Relaxed structures: ZnS0.875Te0.125/Hg0.25Zn0.75S0.9375Te0.0625 on Zn0.75Cd0.25S(001)

Each layer is strained to the substrate's lattice, and an alloy is one quasirandom cell.

Bulk ZnS0.875Te0.125, strained in its (001) plane (ZnS0.875Te0.125), relaxed in r2SCAN+rVV10:
{"group": "C2", "cell": {"a": 10.988, "b": 10.988, "c": 10.837, "beta": 90.0}, "sites": [["S", "4c", 0.1216, 0.1253, 0.6207], ["S", "4c", 0.1217, 0.1251, 0.1293], ["S", "4c", 0.1246, 0.3717, 0.3801], ["S", "4c", 0.1249, 0.8788, 0.8712], ["S", "4c", 0.1252, 0.8784, 0.3786], ["S", "4c", 0.1261, 0.3709, 0.8696], ["S", "4c", 0.1285, 0.6249, 0.6204], ["Te", "4c", 0.1275, 0.6253, 0.1288], ["Zn", "2a", 0, 0.0014, 0], ["Zn", "2a", 0, 0.4789, 0], ["Zn", "2b", 0, 0.0018, 0.5], ["Zn", "2b", 0, 0.5004, 0.5], ["Zn", "4c", 0.0006, 0.2486, 0.7456], ["Zn", "4c", 0.0099, 0.7593, 0.7373], ["Zn", "4c", 0.2403, 0.9916, 0.7336], ["Zn", "4c", 0.2409, 0.259, 0.0123], ["Zn", "4c", 0.2492, 0.249, 0.5038], ["Zn", "4c", 0.2495, 0.0008, 0.2509]]}

Bulk Hg0.25Zn0.75S0.9375Te0.0625, strained in its (001) plane (4 Hg, 15 S, 1 Te and 12 Zn atoms), relaxed in r2SCAN+rVV10:
32
Lattice="7.7697 0 0 0 7.7697 0 0 0 11.2211" pbc="T T T"
Hg 0.134 7.724 0.589
Zn 3.779 7.729 0.606
Zn 3.883 3.903 0.729
Hg 7.75 3.914 0.784
S 2.077 0.002 2.229
S 2.073 3.892 2.203
S 5.678 3.893 2.225
Te 5.759 7.763 2.235
Zn 1.999 1.96 3.539
Zn 2.004 5.821 3.541
Zn 5.785 2.104 3.691
Zn 5.795 5.668 3.685
S 0.033 5.68 4.83
S 0.034 2.091 4.856
S 3.859 1.959 5.004
S 3.878 5.814 4.974
Zn 3.892 3.9 6.3
Zn 7.761 3.9 6.333
Zn 3.899 7.757 6.281
Hg 7.7 7.762 6.289
S 1.959 4.012 7.556
S 5.798 3.892 7.67
S 2.062 7.64 7.669
S 5.665 0.011 7.801
Hg 2.032 1.986 9.03
Zn 2.009 5.779 9.045
Zn 5.739 1.985 9.069
Zn 5.762 5.806 9.072
S 0.019 5.765 10.224
S 7.658 1.996 10.34
S 3.858 5.778 10.505
S 3.983 1.97 10.633

A superlattice of the two layers (6 Hg, 43 S, 5 Te and 42 Zn atoms), relaxed in r2SCAN:
96
Lattice="7.7697 0 0 0 7.7697 0 0 0 33.0871" pbc="T T T"
Zn 0.219 3.88 0.609
Zn 0.042 0.003 0.705
Zn 3.71 3.888 0.653
Zn 3.881 7.768 0.742
Te 5.855 3.897 2.03
S 5.849 7.766 2.03
S 1.952 0.001 2.076
S 1.951 3.888 2.136
Zn 1.959 1.924 3.412
Zn 1.944 5.851 3.425
Zn 5.817 1.805 3.485
Zn 5.831 5.976 3.521
S 0.02 1.919 4.713
S 3.874 1.917 4.776
S 0.024 5.858 4.777
S 3.869 5.856 4.788
Zn 7.767 3.853 6.01
Zn 0.006 0.04 6.057
Zn 3.876 0.003 6.122
Zn 3.892 3.885 6.074
S 1.907 0.036 7.367
S 5.86 0.032 7.379
S 1.911 3.853 7.358
S 5.863 3.854 7.368
Zn 1.786 5.839 8.588
Zn 5.987 5.825 8.631
Zn 1.919 1.929 8.726
Zn 5.846 1.945 8.756
S 3.863 1.899 10.033
S 0.015 1.915 10.09
S 0.021 5.863 10.096
Te 3.868 5.86 10.055
Zn 3.735 3.72 11.421
Zn 0.107 3.885 11.354
Zn 0 0.014 11.507
Zn 3.884 0.15 11.583
S 1.921 3.862 12.823
S 1.937 0.038 12.864
S 5.823 0.045 12.888
Te 5.81 3.869 12.889
Zn 1.983 5.815 14.13
Zn 1.935 1.971 14.192
Zn 5.761 5.991 14.334
Zn 5.789 1.811 14.406
S 0.045 5.818 15.418
S 0.043 1.948 15.503
S 3.801 5.838 15.647
S 3.794 1.941 15.661
Zn 3.695 0.003 16.972
Zn 3.836 3.886 17.013
Hg 0.214 7.729 17.04
Hg 7.75 3.912 17.124
Te 5.734 0.009 18.536
S 5.65 3.874 18.51
S 2.075 3.893 18.552
S 2.102 0.004 18.683
Zn 2 1.993 19.917
Zn 2.006 5.791 19.92
Zn 5.776 2.103 20.012
Zn 5.775 5.664 19.964
S 0.016 2.091 21.192
S 0.002 5.673 21.15
S 3.895 5.803 21.318
S 3.869 1.966 21.354
Zn 3.902 7.754 22.613
Hg 7.696 7.753 22.616
Zn 3.895 3.9 22.653
Zn 7.753 3.9 22.659
S 1.952 4.006 23.887
S 5.803 3.882 24.004
S 2.061 7.638 24.001
S 5.666 0.003 24.139
Hg 2.046 1.982 25.372
Zn 5.751 1.982 25.396
Zn 2.017 5.774 25.374
Zn 5.764 5.789 25.393
S 0.019 5.742 26.542
S 7.662 2.005 26.669
S 3.873 5.756 26.833
S 4.006 1.984 26.969
Hg 0.078 7.712 28.1
Zn 3.812 7.722 28.119
Zn 3.9 3.902 28.322
Hg 7.738 3.911 28.343
S 2.071 7.765 29.668
S 2.064 3.895 29.765
S 5.707 3.899 29.846
Te 5.75 7.74 29.795
Zn 2 1.9 31.014
Zn 1.997 5.878 31.031
Zn 5.823 2.071 31.263
Zn 5.825 5.684 31.312
S 0.096 1.933 32.412
S 0.104 5.836 32.43
S 3.828 1.933 32.486
S 3.822 5.841 32.496
